Relaxed crystal structures

ClF5 (Pnma), relaxed in r2SCAN:
{"group": "Pnma", "cell": {"a": 7.729, "b": 6.233, "c": 7.161}, "sites": [["Cl", "4c", 0.7576, 0.25, 0.931], ["F", "4c", 0.8855, 0.25, 0.1073], ["F", "4c", 0.5945, 0.25, 0.0854], ["F", "4c", 0.9406, 0.25, 0.7975], ["F", "8d", 0.7663, 0.9799, 0.9434]]}

BrF5 (Pnma), relaxed in r2SCAN:
{"group": "Pnma", "cell": {"a": 7.922, "b": 6.439, "c": 7.174}, "sites": [["Br", "4c", 0.7555, 0.25, 0.9213], ["F", "4c", 0.8893, 0.25, 0.1095], ["F", "4c", 0.5901, 0.25, 0.0885], ["F", "4c", 0.95, 0.25, 0.7853], ["F", "8d", 0.7675, 0.9729, 0.9406]]}

CsIO4 (Pnma), relaxed in r2SCAN:
{"group": "Pnma", "cell": {"a": 5.82, "b": 6.061, "c": 14.431}, "sites": [["Cs", "4c", 0.9787, 0.25, 0.87], ["I", "4c", 0.0411, 0.25, 0.3838], ["O", "4c", 0.8645, 0.25, 0.4841], ["O", "4c", 0.3357, 0.25, 0.4166], ["O", "8d", 0.9832, 0.0107, 0.3169]]}

ClO2F3 (Pnma), relaxed in r2SCAN:
{"group": "Pnma", "cell": {"a": 9.658, "b": 6.27, "c": 5.583}, "sites": [["Cl", "4c", 0.8238, 0.25, 0.9742], ["F", "4c", 0.9091, 0.25, 0.2237], ["O", "4c", 0.6792, 0.25, -0.0025], ["O", "4c", 0.9049, 0.25, 0.7658], ["F", "8d", 0.8357, 0.978, 1.0088]]}

ClF5 (Pnma), no spin, relaxed in r2SCAN:
{"group": "Pnma", "cell": {"a": 7.73, "b": 6.232, "c": 7.162}, "sites": [["Cl", "4c", 0.7576, 0.25, 0.9311], ["F", "4c", 0.8855, 0.25, 0.1074], ["F", "4c", 0.5945, 0.25, 0.0856], ["F", "4c", 0.9405, 0.25, 0.7976], ["F", "8d", 0.7663, 0.9799, 0.9436]]}

ClF5 (P4/n), relaxed in r2SCAN:
{"group": "P4/n", "origin": 2, "cell": {"a": 5.264, "c": 6.459}, "sites": [["Cl", "2c", 0.25, 0.25, 0.2003], ["F", "2c", 0.25, 0.25, 0.4486], ["F", "8g", 0.5231, 0.4169, 0.2179]]}
